Relaxed crystal structures

Y2Co2Al (Immm), relaxed in PBEsol:
{"group": "Immm", "cell": {"a": 3.99, "b": 5.38, "c": 8.297}, "sites": [["Y", "4i", 0, 0, 0.295], ["Co", "4g", 0, 0.2811, 0], ["Al", "2b", 0, 0.5, 0.5]]}
